Relaxed surfaces of WIr (Pnma)

Miller indices refer to the conventional cell with roughly a = 4.8 Å, b = 4.5 Å, c = 5.5 Å. A slab's termination, or an adsorbate's site, needn't be the most stable one. Unless it was free, the lattice is the bulk crystal's, which may come from another functional.

A (010) slab (12 Ir and 12 W atoms), relaxed in r2SCAN:
24
Lattice="4.8379 0 0 0 5.5549 0 0 0 25.8399" pbc="T T F"
Ir 2.032 0.679 7.424
Ir 4.451 2.098 7.424
W 2.014 3.384 7.46
W 4.433 4.948 7.46
W 0.458 0.678 9.558
W 2.877 2.1 9.558
Ir 0.426 3.488 9.561
Ir 2.845 4.844 9.561
Ir 2.007 0.694 11.823
Ir 4.426 2.083 11.823
W 1.976 3.449 11.834
W 4.395 4.883 11.834
W 0.443 0.672 14.006
W 2.862 2.106 14.006
Ir 0.412 3.472 14.017
Ir 2.831 4.861 14.017
Ir 1.993 0.711 16.279
Ir 4.412 2.067 16.279
W 1.961 3.455 16.281
W 4.38 4.877 16.281
W 0.405 0.607 18.38
W 2.824 2.171 18.38
Ir 0.387 3.457 18.416
Ir 2.806 4.876 18.416

A (100) slab (12 Ir and 12 W atoms), relaxed in r2SCAN:
24
Lattice="4.44 0 0 0 5.5549 0 0 0 27.7378" pbc="T T F"
W 3.33 2.02 7.528
Ir 3.33 4.801 7.543
Ir 1.11 0.787 8.202
W 1.11 3.543 8.282
W 3.33 0.681 9.794
Ir 3.33 3.461 9.86
Ir 1.11 2.068 10.624
W 1.11 4.86 10.673
W 3.33 2.103 12.224
Ir 3.33 4.848 12.26
Ir 1.11 0.699 13.071
W 1.11 3.459 13.083
W 3.33 0.682 14.655
Ir 3.33 3.476 14.666
Ir 1.11 2.071 15.477
W 1.11 4.881 15.513
W 3.33 2.083 17.065
Ir 3.33 4.846 17.114
Ir 1.11 0.683 17.878
W 1.11 3.459 17.944
W 3.33 0.766 19.456
Ir 3.33 3.564 19.536
Ir 1.11 2.024 20.195
W 1.11 4.797 20.21

A (102) slab (20 Ir and 20 W atoms), relaxed in r2SCAN:
40
Lattice="4.44 0 0 0 11.157 0 0 0 25.1683" pbc="T T F"
Ir 1.11 1.413 7.452
W 1.11 4.253 7.544
W 1.11 7.134 7.51
Ir 1.11 9.838 7.482
Ir 3.33 5.525 8.137
Ir 3.33 8.345 8.135
W 3.33 11.041 8.137
W 3.33 2.726 8.179
W 1.11 0.098 9.776
Ir 1.11 2.833 9.779
Ir 1.11 5.579 9.776
W 1.11 8.353 9.767
W 3.33 6.982 10.541
Ir 3.33 9.787 10.546
Ir 3.33 1.423 10.579
W 3.33 4.173 10.556
W 1.11 1.435 12.227
W 1.11 4.238 12.192
Ir 1.11 6.998 12.2
Ir 1.11 9.792 12.201
W 3.33 11.152 12.941
Ir 3.33 2.794 12.968
Ir 3.33 5.588 12.968
W 3.33 8.349 12.977
Ir 1.11 0.007 14.589
Ir 1.11 2.8 14.622
W 1.11 5.604 14.627
W 1.11 8.414 14.612
W 3.33 1.332 15.392
W 3.33 4.234 15.402
Ir 3.33 7.008 15.392
Ir 3.33 9.753 15.389
W 1.11 1.546 17.031
Ir 1.11 4.242 17.033
Ir 1.11 7.062 17.031
W 1.11 9.861 16.989
W 3.33 8.334 17.624
Ir 3.33 0.017 17.717
Ir 3.33 2.749 17.687
W 3.33 5.453 17.658

A (210) slab (20 Ir and 20 W atoms), relaxed in r2SCAN:
40
Lattice="5.5549 0 0 0 10.1123 0 0 0 23.5706" pbc="T T F"
W 0.713 2.977 7.49
Ir 3.591 3.176 7.455
W 2.065 8.033 7.49
Ir 4.741 8.232 7.455
W 3.506 0.585 7.701
W 4.827 5.641 7.701
Ir 0.75 0.295 7.754
Ir 2.027 5.351 7.754
W 2.091 1.908 9.47
Ir 4.869 1.933 9.499
W 0.687 6.964 9.47
Ir 3.463 6.989 9.499
Ir 0.696 4.253 9.817
W 3.486 4.28 9.793
Ir 2.081 9.309 9.817
W 4.847 9.336 9.793
W 0.683 0.784 11.605
Ir 3.467 0.755 11.624
W 2.095 5.841 11.605
Ir 4.866 5.811 11.624
Ir 2.088 3.144 11.947
Ir 0.689 8.2 11.947
W 4.872 3.114 11.966
W 3.46 8.171 11.966
W 0.708 4.675 13.777
Ir 3.474 4.702 13.754
W 2.069 9.731 13.777
Ir 4.858 9.758 13.754
Ir 0.686 1.966 14.071
W 3.464 1.991 14.1
Ir 2.092 7.022 14.071
W 4.868 7.047 14.1
Ir 4.805 3.604 15.817
Ir 3.528 8.66 15.817
W 2.049 3.314 15.869
W 0.728 8.37 15.869
Ir 1.963 0.723 16.116
W 4.842 0.922 16.08
Ir 0.814 5.779 16.116
W 3.49 5.978 16.08
